Relaxed surfaces of Hg2AgInTe4 (I-4)

Miller indices refer to the conventional cell with roughly a = 6.5 Å, c = 13.0 Å. A slab's termination, or an adsorbate's site, needn't be the most stable one. Unless it was free, the lattice is the bulk crystal's, which may come from another functional.

A (102) slab (5 Ag, 10 Hg, 5 In and 20 Te atoms), relaxed in r2SCAN+rVV10 with the first 8 atoms held:
40
Lattice="6.4802 0 0 0 18.344 0 0 0 23.6504" pbc="T T F"
Hg 0 0.008 11.834
Te 1.636 2.31 11.786
In 0 4.594 11.834
Te 1.579 6.917 11.841
Ag 0 9.18 11.834
Te 1.604 11.425 11.844
Hg 0 13.766 11.834
Te 1.661 16.066 11.864
Te 1.716 2.285 6.828
Te 1.668 11.375 7
Te 1.854 16.059 7.129
Te 1.721 6.872 7.176
Ag 0.591 13.754 7.807
Hg 0.493 0.038 7.85
Hg 0.455 4.444 7.873
In 0.412 9.15 8.002
Ag 2.911 2.247 9.292
Hg 3.017 11.727 9.409
Te 4.907 13.792 9.476
In 3.271 16.082 9.507
Te 4.77 0.126 9.576
Te 4.773 4.416 9.603
Hg 3.333 6.825 9.559
Te 4.74 9.287 9.665
Te 4.762 9.097 14.01
In 3.314 11.479 14.114
Te 4.711 13.921 14.059
Te 4.767 18.296 14.099
Hg 3.229 2.448 14.173
Te 4.948 4.67 14.187
Hg 2.966 6.739 14.322
Ag 2.956 16.143 14.35
Hg 0.41 13.787 15.746
In 0.481 0.005 15.757
Hg 0.411 9.06 15.766
Ag 0.613 4.581 15.893
Te 1.767 11.476 16.454
Te 1.819 2.235 16.606
Te 1.745 6.897 16.774
Te 1.622 16.063 16.762

A (110) slab (3 Ag, 6 Hg, 3 In and 12 Te atoms), relaxed in r2SCAN+rVV10 with the first 8 atoms held:
24
Lattice="7.9454 0 0 -2.6602 7.4868 0 0 0 25.9132" pbc="T T F"
Hg 0 0 11.823
Te 2.679 0.935 11.782
In 2.643 3.743 11.823
Te 5.302 4.65 11.863
Hg 3.973 0 14.114
Te 6.621 0.984 14.131
Ag -1.33 3.743 14.114
Te 1.272 4.662 14.096
Te 2.678 0.889 6.823
Te 5.412 4.62 7.065
Hg 2.944 3.451 7.851
In -2.265 7.263 7.877
Ag 3.66 0.169 9.315
Te 6.444 0.885 9.512
Hg 6.608 3.725 9.551
Te 1.291 4.819 9.567
Te 2.592 1.027 16.325
Te 5.258 4.66 16.312
In 5.273 7.458 16.468
Hg 2.524 3.909 16.666
Ag 1.621 7.194 17.984
Hg -0.879 3.478 18.126
Te 6.659 0.815 18.755
Te 1.385 4.707 19.013

A (101) slab (6 Ag, 12 Hg, 6 In and 24 Te atoms), relaxed in r2SCAN+rVV10 with the first 26 atoms held:
48
Lattice="7.9454 0 0 -2.6602 11.8338 0 0 0 31.794" pbc="T T F"
Hg 3.973 5.323 11.548
Hg -1.33 11.24 11.548
Te 1.324 4.687 12.3
Te 3.967 10.604 12.3
Hg 5.303 1.18 12.998
Hg 0 7.097 12.998
Te 2.624 0.62 13.747
Te 5.266 6.537 13.747
Ag 1.33 2.955 14.447
Ag 3.973 8.871 14.447
Te 6.674 2.387 15.17
Te 1.371 8.304 15.17
In 5.303 4.729 15.897
In 0 10.646 15.897
Te 2.644 4.124 16.573
Te 5.286 10.041 16.573
Hg 6.633 0.586 17.346
Hg 1.33 6.503 17.346
Te -1.318 5.867 18.098
Te 1.324 11.784 18.098
Hg 2.66 2.36 18.796
Hg 5.303 8.277 18.796
Te -0.019 1.801 19.545
Te 2.624 7.717 19.545
Ag 6.633 4.135 20.245
Ag 1.33 10.052 20.245
Te 0.026 5.235 7.685
Te 2.515 10.754 7.741
Hg 7.403 0.141 8.449
Ag 4.38 1.092 9.125
Ag -1.391 6.988 9.141
Te 3.848 6.897 9.25
Te 1.566 1.385 9.478
In 0.036 3.838 9.942
In 2.67 9.209 10.168
Te 5.381 2.941 10.815
Te -0.082 8.831 10.759
Te 3.992 3.615 20.991
Te -1.339 9.567 20.96
In 2.394 5.877 21.616
In 7.807 0.074 21.757
Hg -1.6 7.278 22.44
Te 2.395 11.62 22.354
Te -0.055 5.049 22.623
Hg 2.678 2.132 22.789
Hg 3.031 9.229 23.231
Te 3.892 6.822 23.89
Te 0.921 0.821 24.212

A (103) slab (3 Ag, 6 Hg, 3 In and 12 Te atoms), relaxed in r2SCAN+rVV10 with the first 10 atoms held:
24
Lattice="6.4802 0 0 -3.2401 11.6883 0 0 0 24.7595" pbc="T T F"
Te 1.579 5.882 10.362
Ag 0 8.102 10.799
Te 1.604 10.301 11.249
Hg 3.24 0.91 11.698
Te 4.901 3.16 12.18
Hg 3.24 5.407 12.598
Te -1.604 7.675 13.003
In 3.24 9.904 13.498
Te 1.579 0.493 13.961
Ag 0 2.712 14.397
Te 5.302 4.069 7.452
Te -1.196 8.398 8.206
Ag 3.429 2.464 8.288
Hg 3.827 6.089 8.735
Te 1.504 1.136 9.449
Hg 3.649 9.951 9.546
In 0.06 3.508 9.9
Te 1.524 5.008 14.786
Hg -0.088 7.49 15.476
Hg 3.814 0.181 15.61
Te 1.887 9.456 15.902
In 3.769 4.722 16.37
Te 5.032 2.323 16.792
Te -1.631 6.832 17.647
